Relaxed structures from a DFT study of gaseous Ga(NHMe); name: (methylamido)gallium

They can include metastable forms and fragments. An ion may have rearranged or come apart. Learned potentials proposed many of the starting structures.

The neutral form of Ga(NHMe) (1 C, 1 Ga, 4 H and 1 N atoms, singlet), relaxed in ωB97X-D3(BJ):
7
pbc="F F F"
Ga -1.7 0.097 1.626
C 0.216 0.117 -0.617
N -0.07 -0.218 0.77
H -0.667 0.578 -1.075
H 1.037 0.837 -0.716
H 0.464 -0.764 -1.221
H 0.72 -0.647 1.233

The cation of Ga(NHMe) (1 C, 1 Ga, 4 H and 1 N atoms, charge +1, doublet), relaxed in ωB97X-D3(BJ):
7
pbc="F F F"
Ga -1.97 0.15 1.775
C 0.227 0.114 -0.644
N -0.025 -0.209 0.726
H -0.647 0.558 -1.12
H 1.082 0.804 -0.711
H 0.533 -0.791 -1.19
H 0.799 -0.626 1.165
